Relaxed surfaces of Th3Ba2Na3F18 (Cm)

Miller indices refer to the conventional cell with roughly a = 16.4 Å, b = 11.6 Å, c = 9.3 Å, beta = 116.6°. A slab's termination, or an adsorbate's site, needn't be the most stable one. Unless it was free, the lattice is the bulk crystal's, which may come from another functional.

A (110) slab (8 Ba, 72 F, 12 Na and 12 Th atoms), relaxed in r2SCAN+rVV10 with the first 52 atoms held:
104
Lattice="9.2209 0 0 3.5439 9.3882 0 0 0 33.617" pbc="T T F"
F 4.297 6.478 12.4
F 3.758 2.966 12.547
Th 2.952 0.843 12.635
F 6.542 1.005 12.765
F 8.241 8.61 13.044
F 10.788 7.312 13.095
F 6.45 3.693 13.19
Ba 7.121 6.182 13.204
F 1.368 2.171 13.696
Th 8.161 2.291 13.791
F 9.031 4.463 13.804
F 5.595 8.573 14.072
F 2.721 5.227 14.362
Th 3.496 7.368 14.531
F 3.758 1.226 14.725
Na 4.498 3.601 14.837
F 8.738 0.301 14.965
F 5.217 5.925 14.967
F 6.45 2.014 15.292
F 8.103 6.704 15.423
Na 8.965 8.748 15.586
F 9.031 2.784 15.906
F 10.958 7.343 15.934
Na 9.712 5.233 16.141
Ba 1.779 1.035 16.528
F 2.721 3.496 16.528
F 4.358 7.954 16.561
F 5.217 4.241 17.076
Na 6.48 6.378 17.056
F 7.251 8.734 17.173
Ba 7.121 2.579 17.716
F 8.103 4.858 17.734
F 9.839 9.341 17.686
F 4.297 1.86 18.183
F 10.958 5.498 18.244
Na 11.714 7.828 18.213
F 9.025 0.813 18.4
Th 3.496 4.135 18.579
F 4.358 6.245 18.702
F 1.567 2.723 18.843
Th 8.174 9.11 19.237
F 7.251 7.014 19.327
F 5.782 9.281 19.374
Na 8.965 5.469 19.692
F 9.839 7.649 19.806
F 5.595 3.954 19.856
F 8.241 2.959 20.119
F 6.334 1.052 20.3
Th 0.741 1.28 20.482
F 3.348 8.535 20.487
F 3.061 5.071 20.748
Ba 5.323 6.759 21.117
F 1.458 2.092 7.894
F 3.722 6.222 8.114
Na 2.844 4.122 8.351
F 4.402 2.601 8.542
Ba 3.498 0.373 8.56
F 6.368 7.178 8.57
F 7.533 3.36 9.081
F 4.382 9.153 9.07
F 8.931 8.113 9.319
Na 8.127 5.7 9.379
F 10.076 4.164 9.519
Th 9.187 1.977 9.605
F 7.247 0.693 9.663
Th 4.602 6.919 10.002
F 3.745 4.782 10.309
F 11.48 7.073 10.401
Na 5.429 3.266 10.468
F 2.102 1.895 10.642
F 6.28 5.49 10.66
F 4.667 0.867 10.914
F 6.261 8.37 11.122
Th 9.969 8.588 11.288
F 9.014 6.443 11.357
F 8.778 3.094 11.587
Ba 1.799 4.717 12.042
F 7.792 8.558 21.523
F 10.234 3.334 21.597
F 7.47 4.953 21.725
Th 6.458 2.872 21.842
F 8.348 1.349 22.233
F 1.577 0.071 22.285
F 5.067 4.598 22.532
Ba 10.665 8.026 22.489
F 5.87 0.854 22.943
Th 2.712 4.178 22.932
F 3.411 6.425 22.955
F 10.092 5.471 23.283
F 6.255 7.407 23.416
Th 3.601 0.197 23.709
F 4.426 2.615 23.672
F 1.947 2.224 23.921
F 7.219 3.239 23.999
Na 7.777 5.808 23.968
F 8.647 7.959 24.166
Na 9.382 0.998 24.294
F 11.937 8.55 24.532
Na 4.509 7.142 24.877
F 3.329 4.629 25.105
F 5.481 9.233 25.153
F 6.166 5.61 25.601
F 4.467 0.958 25.665
Ba 5.411 3.365 25.875

A (010) slab (8 Ba, 72 F, 12 Na and 12 Th atoms), relaxed in r2SCAN+rVV10 with the first 40 atoms held:
104
Lattice="9.2209 0 0 -2.1332 14.6718 0 0 0 27.6015" pbc="T T F"
F 4.697 0.067 12.203
F 6.45 3.652 12.217
F -0.189 4.637 12.216
F 5.217 6.506 12.221
F 4.358 9.086 12.241
F 7.251 10.077 12.249
F 0.619 10.871 12.228
F 3.348 11.989 12.207
F 3.758 2.682 12.265
F 2.721 5.582 12.258
F 1.737 8.217 12.35
F 8.103 7.398 12.35
F 2.051 0.68 13.029
F 8.738 2.109 13.03
F -1.38 12.672 13.03
F 5.11 13.757 13.053
Th 3.496 7.361 13.462
Na -0.256 9.097 13.499
Ba 1.779 3.659 13.794
Ba 7.121 5.606 13.759
Ba 5.323 10.995 13.808
Ba 1.444 12.942 13.843
Th 9.173 0.025 14.14
Na 5.421 1.761 14.102
F 1.567 6.421 14.549
F 4.297 5.336 14.571
F 5.595 8.016 14.572
F 3.061 9.445 14.572
F 4.56 0.062 15.251
F 7.414 0.881 15.252
F 7.302 10.018 15.336
F 6.265 12.917 15.344
F 0.814 1.75 15.36
F 3.707 2.741 15.352
F 6.296 3.536 15.374
F -0.196 4.653 15.395
F -0.98 7.403 15.399
F 0.773 10.988 15.385
F 3.354 11.973 15.385
F -0.46 13.841 15.381
F 1.721 5.814 6.779
F 0.746 8.619 7.408
Ba 1.81 3.525 7.916
Th 2.525 7.511 8.026
Ba 1.307 12.915 8.153
F 8.709 2.694 8.434
F 2.425 0.64 8.618
Na -0.959 7.696 8.681
F -1.105 12.4 8.669
F 3.427 5.702 8.951
F 3.684 12.413 9.104
F 6.102 3.492 9.491
F 3.41 8.852 9.5
F 4.816 0.039 9.623
F 3.504 2.924 9.649
F 7.595 9.564 9.735
F 0.921 11.013 9.672
F 0.765 4.577 9.825
F 7.593 5.68 10.09
Th 8.022 3.418 10.509
Th 3.027 1.103 10.839
F 7.141 1.106 10.766
F 1.007 2.081 10.774
Na 4.577 4.615 10.785
Th -1.111 11.538 10.772
F 0.473 13.435 10.829
F 6.771 13.747 10.757
Th 4.449 13.588 10.853
F 5.647 11.58 10.994
Na 2.466 10.06 11.139
Na 0.609 6.444 11.198
Na 6.368 8.257 11.243
Na 2.824 0.921 16.358
Na 4.153 13.78 16.403
Na 8.143 2.724 16.463
F 2.103 4.244 16.607
Th 0.905 6.252 16.749
Th 4.566 4.202 16.829
F 6.15 6.1 16.773
F 3.227 6.411 16.845
F 1.464 8.442 16.835
Th 6.571 8.439 16.762
F 4.551 9.417 16.827
Na -1.101 11.951 16.817
Th 2.345 10.754 17.092
F 1.915 13.016 17.511
F 4.309 11.913 17.777
F 4.051 2.228 17.867
F 6.599 3.677 17.93
F -0.861 7.375 17.978
F 7.048 10.26 17.952
F -0.134 1.516 18.102
F 0.425 10.828 18.111
F 0.14 5.077 18.497
F 6.971 13.038 18.651
Na 4.718 0.36 18.92
F 4.572 5.064 18.933
F 5.969 7.976 18.984
F 3.032 10.03 19.167
Ba 6.984 5.579 19.448
Th 8.203 0.175 19.576
Ba 5.354 10.861 19.685
F 6.423 1.283 20.194
F 5.265 13.15 20.822

A (110) slab (8 Ba, 72 F, 12 Na and 12 Th atoms), relaxed in r2SCAN+rVV10 with the first 61 atoms held:
104
Lattice="9.2209 0 0 3.5439 9.3882 0 0 0 35.2496" pbc="T T F"
Na 1.877 1.316 12.169
F 2.752 3.496 12.283
F 11.272 9.19 12.333
F 4.697 8.195 12.596
F 2.79 6.288 12.776
F 5.481 4.382 12.963
Th 6.418 6.516 12.958
F 5.194 0.919 13.224
Ba 7.456 2.606 13.594
F 9.974 4.402 14.033
F 9.436 0.889 14.179
Th 12.173 8.155 14.268
F 6.542 8.317 14.397
F 7.244 5.236 14.728
F 4.697 6.534 14.676
F 2.906 1.617 14.822
Ba 3.577 4.106 14.837
F 7.045 0.095 15.328
Th 4.617 0.215 15.424
F 5.488 2.386 15.437
F 11.272 6.497 15.705
F 8.398 3.15 15.994
Th 9.173 5.292 16.164
F 3.758 8.538 16.357
Na 0.954 1.524 16.47
F 1.673 3.849 16.6
F 8.738 7.613 16.597
F 6.45 9.326 16.925
F 4.56 4.627 17.056
Na 5.421 6.672 17.218
F 5.488 0.708 17.539
F 7.414 5.266 17.567
Na 6.168 3.156 17.773
F 8.398 1.42 18.161
F 10.035 5.878 18.194
Ba 11 8.347 18.161
F 1.673 2.165 18.708
Na 2.936 4.302 18.688
F 3.707 6.657 18.806
Ba 3.577 0.502 19.349
F 6.296 7.265 19.319
F 4.56 2.782 19.366
Na 8.17 5.751 19.846
F 4.297 9.172 19.815
F 7.414 3.422 19.877
F 9.025 8.125 20.032
Th 9.173 2.059 20.212
F 10.035 4.168 20.335
F 7.244 0.646 20.475
Th 4.63 7.034 20.87
F 3.707 4.938 20.959
F 11.459 7.205 21.007
Na 5.421 3.392 21.325
F 6.296 5.572 21.438
F 2.051 1.878 21.489
F 4.697 0.883 21.752
F 6.334 8.364 21.932
F 9.025 6.458 22.119
Th 9.962 8.592 22.114
F 8.738 2.995 22.38
Ba 1.779 4.682 22.75
F 1.428 2.337 8.114
Na 10.836 4.393 8.225
Na 2.829 0.934 8.92
F 8.272 9.134 9.006
F 7.483 0.151 9.611
Na 8.942 2.05 9.647
F 9.315 4.448 9.741
F 2.728 5.102 10.046
F 1.176 0.424 10.23
Ba 3.522 7.702 10.281
F 10.129 7.131 10.672
F 3.899 1.517 10.795
Th 5.631 -0.001 11.006
Na 4.621 3.701 11.029
F 5.391 6.038 10.953
F 6.476 2.156 11.112
F 7.229 8.13 11.478
Th 10.236 4.959 11.732
F 9.442 2.773 11.807
F 7.917 4.97 12.052
F 3.769 2.957 23.219
F 4.369 6.499 23.209
Th 2.94 0.845 23.391
F 6.573 0.943 23.641
F 6.43 3.708 23.661
F 10.896 7.276 23.832
F 8.194 8.58 23.777
Ba 7.073 6.188 23.899
F 1.322 2.179 24.41
F 8.92 4.542 24.56
Th 8.097 2.378 24.65
F 5.614 8.613 24.893
F 2.886 5.054 25.098
Na 4.684 3.631 25.208
Th 3.491 7.247 25.433
F 3.638 1.462 25.51
F 8.766 0.254 25.612
F 5.305 5.852 25.746
F 6.463 2.624 26.078
F 9.17 2.668 26.683
F 11.094 7.12 26.784
Ba 1.673 1.005 27.053
F 4.509 8.06 27.337

A (11-1) slab (8 Ba, 72 F, 12 Na and 12 Th atoms), relaxed in r2SCAN+rVV10 with the first 41 atoms held:
104
Lattice="10.0348 0 0 -0.0624 10.971 0 0 0 30.0824" pbc="T T F"
F 9.33 0.904 12.269
F 9.235 5.341 12.575
F 0.928 3.136 12.794
Th 8.685 2.977 12.861
F 6.751 7.073 12.917
Th 4.947 5.548 13.315
F 2.677 5.625 13.27
Na 1.69 8.077 13.335
F 9.377 8.009 13.438
F 4.293 7.835 13.745
F 6.816 4.208 13.892
F 6.025 10.092 14.042
Na 8.547 10.269 13.972
F 0.959 10.307 14.085
F 7.832 1.613 14.48
F 2.546 1.665 14.498
Ba 5.182 1.658 14.487
F 9.427 3.781 14.871
Na 1.821 3.971 14.923
F 4.304 4.146 14.983
F 3.615 10.26 15.099
Ba 8.515 6.184 15.31
F 5.848 6.422 15.381
F 1.045 6.334 15.512
F 7.584 8.675 15.683
Th 5.257 8.747 15.783
Th 1.675 0.228 16.044
F 3.528 7.259 16.141
F 9.432 0.159 16.163
F 0.968 2.349 16.528
F 0.89 8.983 16.623
F 6.081 2.442 16.847
F 6.025 10.713 16.751
Na 8.558 2.601 16.873
F 3.52 1.414 17.122
F 7.68 4.737 17.146
F 2.616 4.906 17.165
Na 5.462 4.648 17.305
Th 1.753 6.987 17.593
F 9.449 7.002 17.639
F 6.162 7.945 17.78
F 6.79 5.501 8.024
Ba 1.639 1.538 8.323
F 6.313 2.797 8.326
F 0.591 3.865 8.341
F 8.991 1.63 8.434
F 4.118 1.133 8.666
Th 8.306 3.761 8.825
F 2.707 6.425 9.007
Th 4.967 6.359 9.15
F 4.262 8.507 9.231
F 4.097 4.215 9.273
F 9.204 5.735 9.742
F 9.38 8.669 9.76
Na 1.757 8.708 9.938
F 0.969 10.868 9.934
F 6.65 7.711 10.029
F 6.383 0.367 10.176
Na 8.687 10.9 10.218
Th 5.157 2.265 10.345
F 2.671 2.349 10.48
F 9.665 3.17 10.621
Ba 1.729 4.768 10.869
F 4.165 6.66 11.308
F 0.886 7.191 11.39
Th 8.613 7.356 11.366
Ba 5.106 9.448 11.591
F 2.622 9.428 11.843
F 7.814 9.45 11.838
F 4.255 0.856 12.031
Na 1.812 0.597 12.068
F 4.275 3.652 12.202
F 6.533 2.062 12.305
F 3.63 9.422 17.559
Ba 8.528 9.506 18.026
F 1.157 0.157 18.456
F 7.739 0.981 18.492
Th 5.446 1.181 18.603
F 4.525 3.264 18.878
Ba 1.822 3.097 18.984
F 9.347 3.271 19.099
Na 8.546 5.432 19.189
F 3.531 6.872 19.152
F 1.017 5.62 19.272
F 1.118 8.44 19.425
F 5.935 10.037 19.523
F 6.137 5.635 19.57
F 7.818 7.751 19.842
F 3.494 0.785 19.931
Th 5.546 7.753 20.179
Na 8.659 1.672 20.411
F 6.31 2.099 20.477
F 9.345 10.282 20.5
Th 1.637 10.373 20.633
Na 5.009 4.156 20.874
F 3.51 8.936 20.914
F 0.903 1.454 21.031
F 2.811 4.142 21.112
Ba 1.921 6.409 21.611
F 4.626 6.345 21.7
F 9.557 6.297 21.707
Na 8.756 8.315 21.798
F 6.507 8.479 22.005
F 0.979 8.956 22.255

A (001) slab (8 Ba, 72 F, 12 Na and 12 Th atoms), relaxed in r2SCAN+rVV10 with the first 48 atoms held:
104
Lattice="10.0348 0 0 -3.1941 9.5129 0 0 0 32.4057" pbc="T T F"
F 3.32 0.271 13.532
F 0.024 4.541 13.535
F 7.641 6.279 13.532
F 2.544 8.044 13.535
F 5.873 1.331 13.852
F 7.448 3.522 13.852
Na 5.02 3.606 14.029
F 0.759 1.151 14.13
F 5.991 8.427 14.13
F 2.537 3.675 14.201
Th 1.894 5.854 14.172
F 4.164 5.938 14.201
Na 8.318 1.235 14.267
Th -1.757 8.479 14.272
F 0.089 7.152 15.066
Ba 4.99 0.072 15.957
Ba 8.361 4.76 15.957
F 7.469 0.024 16.062
F 2.242 0.058 16.115
Na 1.378 2.246 16.099
F 9.196 2.425 16.062
F 7.499 7.369 16.115
Na 5.151 7.492 16.099
F 4.225 2.521 16.203
F 5.795 4.705 16.203
F 0.993 4.862 16.184
F 2.547 7.024 16.184
F 3.313 4.833 17.314
Na 8.388 1.185 17.816
F 5.856 1.348 18.099
F 7.427 3.532 18.099
Th 5.088 3.557 18.057
F -0.743 6.106 18.086
F 0.816 8.274 18.086
Th 1.584 6.077 18.206
Na -1.706 8.443 18.174
F 0.767 1.269 18.277
F 5.882 8.382 18.277
F 3.43 2.091 18.934
F 0.679 4.042 18.904
F 5.95 5.596 18.934
F 3.225 7.583 18.904
Th 1.412 2.175 20.233
Th 5.228 7.482 20.233
F 2.265 0.059 20.258
Ba 4.916 0.082 20.297
Ba 8.328 4.827 20.297
F 7.506 7.347 20.258
F 2.055 5.738 7.603
F -0.015 7.221 8.958
Th 1.902 5.848 9.693
F 0.773 1.042 9.771
F 2.63 3.702 9.831
F 4.168 5.842 9.831
F 6.098 8.449 9.773
Th -1.684 8.427 9.982
F 5.883 1.32 10.122
F 7.462 3.514 10.123
Na 8.329 1.227 10.158
Na 5.028 3.6 10.153
F 3.171 0.398 10.595
F 0.172 4.505 10.594
F 7.474 6.379 10.593
F 2.626 7.915 10.596
Th 5.158 0.294 11.946
Th 8.204 4.53 11.946
F 7.45 0.139 11.99
Ba 1.656 2.429 11.953
F 4.279 2.437 12.026
F 9.08 2.407 11.989
F 5.893 4.681 12.026
F 2.539 5.389 11.995
Ba 5.066 7.17 11.953
F -2.493 9.008 12.024
F 7.539 0.073 20.288
F 9.178 2.286 20.302
F 5.847 3.135 20.32
F 0.838 6.631 20.335
F 3.259 2.272 21.85
F 0.824 3.976 21.766
F 5.864 5.724 21.804
F 3.415 7.399 21.88
F 5.962 8.517 22.137
Na 8.177 1.149 22.27
F 0.694 1.271 22.273
F 5.827 1.368 22.355
F -0.823 6.196 22.405
F 0.872 8.341 22.428
Th 5.216 3.565 22.581
F 7.545 3.55 22.576
Th 1.467 6.137 22.616
Na -1.6 8.474 22.729
F 3.256 4.736 23.388
Na 8.163 5.291 24.139
Na 4.998 0.108 24.156
Ba 1.845 2.434 24.222
F 7.399 0.185 24.28
F 0.537 4.845 24.317
Ba 5.015 7.394 24.267
F 2.668 0.224 24.374
F 4.424 2.449 24.398
F 5.915 4.802 24.357
F 2.302 7.202 24.428
F 7.439 7.325 24.432

A (021) slab (12 Ba, 108 F, 18 Na and 18 Th atoms), relaxed in r2SCAN+rVV10 with the first 64 atoms held:
156
Lattice="10.9712 0 0 4.8284 15.0919 0 0 0 30.1704" pbc="T T F"
Na 7.676 3.196 12.406
F 3.974 5.995 12.511
Ba 6.434 6.951 12.536
F 11.882 13.532 12.496
F 0.987 0.423 12.648
Ba 14.379 14.516 12.605
F 5.442 2.207 12.723
F 12.179 5.944 12.687
F 9.836 11.663 12.697
F 10.133 4.082 12.813
F 7.135 11.625 12.785
Na 4.926 10.873 12.899
F 2.87 8.14 13.657
F 12.605 11.279 13.659
F 3.121 3.362 13.819
F 4.85 12.899 13.817
F 9.437 14.884 13.777
Na 0.811 2.534 13.853
Th 10.223 6.056 13.935
F 6.339 9.313 13.947
F 9.415 1.583 14.007
F 7.932 5.288 14.007
Th 8.452 10.19 13.993
Na 6.991 13.789 13.99
F 8.708 7.839 14.451
Th 4.553 1.852 14.759
F 6.765 0.93 14.917
F 2.428 1.01 14.853
F 5.504 4.058 14.881
F 8.607 12.224 15.037
F 11.621 4.688 15.091
Ba 3.143 5.683 15.067
F 5.685 6.679 15.101
F 3.92 10.384 15.094
Ba 11.051 13.232 15.079
F 13.566 14.229 15.1
F 11.574 7.417 15.331
Th 12.815 9.545 15.313
F 10.454 10.176 15.33
F 8.504 3.469 15.747
Na 4.338 12.617 16.036
Th 8.766 1.215 16.175
F 10.851 2.168 16.205
F 9.354 5.867 16.183
Na 5.522 8.93 16.243
F 7.788 9.902 16.163
F 6.429 13.541 16.233
Th 7.026 5.167 16.261
F 3.203 8.016 16.325
F 12.669 11.579 16.341
F 4.498 0.206 16.592
F 3.377 2.965 16.589
Na 7.733 12.016 17.193
Ba 1.662 0.679 17.323
F 7.111 7.259 17.283
F 15.002 14.814 17.298
Ba 9.607 8.243 17.392
F 12.015 9.243 17.435
F 5.064 5.391 17.484
F 5.499 11.027 17.509
F 12.236 14.763 17.474
F 2.364 5.353 17.572
F 10.19 12.901 17.6
Na 11.126 4.601 17.686
F 9.882 8.374 7.889
F 9.695 2.72 7.99
F 4.074 10.307 8.185
F 6.008 12.478 8.189
F 6.678 0.164 8.355
Na 4.719 1.125 8.441
F 6.604 2.797 8.652
F 14.247 14.382 8.656
F 1.533 2.293 8.94
F 7.823 14.693 8.946
Th 8.348 1.421 9.108
F 9.204 5.878 9.163
F 7.659 9.651 9.197
Th 4.071 12.219 9.165
F 12.705 11.945 9.265
F 3.691 7.518 9.39
Na 5.466 8.897 9.394
Na 7.178 4.871 9.497
Th 9.193 8.068 9.847
Ba 11.079 4.257 10.05
F 7.018 7.187 9.966
Ba 7.873 12.104 10.148
F 11.433 7.23 10.243
F 10.167 10.259 10.226
F 8.613 3.313 10.419
F 2.502 5.286 10.397
F 10.361 13.006 10.391
Th 1.84 0.762 10.544
F 10.363 1.201 10.451
F 3.987 1.634 10.493
F 5.411 11.011 10.519
F 5.331 13.774 10.486
F 13.093 9.681 10.857
F 7.596 0.831 11.165
Th 2.612 7.405 11.266
Th 11.751 11.51 11.363
F 14.096 12.199 11.378
Na 4.051 3.8 11.548
F 6.238 4.659 11.466
F 1.65 2.781 11.626
F 4.609 8.557 11.608
F 7.967 14.281 11.625
Na 10.224 15.065 11.617
F 9.197 6.565 11.881
F 8.19 9.102 11.876
F 9.072 1.965 18.432
F 7.843 4.997 18.465
Na 13.294 7.583 18.494
F 4.826 8.583 18.495
Na 12.11 11.436 18.5
F 14.257 12.178 18.539
F 11.107 6.646 18.593
F 8.725 10.502 18.62
F 1.575 3.063 18.677
Th 3.708 3.907 18.719
F 8.006 14.146 18.832
Th 10.3 14.804 18.78
F 3.984 1.641 19.269
F 13.54 9.727 19.44
Th 4.687 10.644 19.591
F 5.644 12.937 19.559
F 3.734 5.97 19.842
F 11.819 13.497 19.804
F 1.052 0.478 19.936
Ba 6.229 6.95 19.881
F 10.179 4.136 19.952
Ba 14.32 14.346 19.972
F 6.806 1.176 20.116
Th 8.042 3.258 20.146
F 8.874 8.068 20.09
F 5.619 3.966 20.195
F 6.713 9.453 20.245
F 10.999 10.481 20.187
F 9.125 12.561 20.478
Na 10.25 6.354 20.597
Na 11.632 2.531 20.674
Th 8.811 10.344 20.831
F 2.882 3.599 20.972
F 9.471 14.92 21.015
F 9.498 1.766 21.067
F 8.027 5.356 21.075
Th 7.128 13.912 21.083
F 4.286 8.963 21.249
F 14.319 11.702 21.176
F 12.142 7.232 21.479
Na 2.683 5.751 21.792
Ba 12.749 9.616 21.867
F 5.13 13.998 21.981
Ba 4.713 2.111 22.108
F 7.118 2.878 22.183
F 2.66 0.543 22.524
F 10.069 9.759 22.573
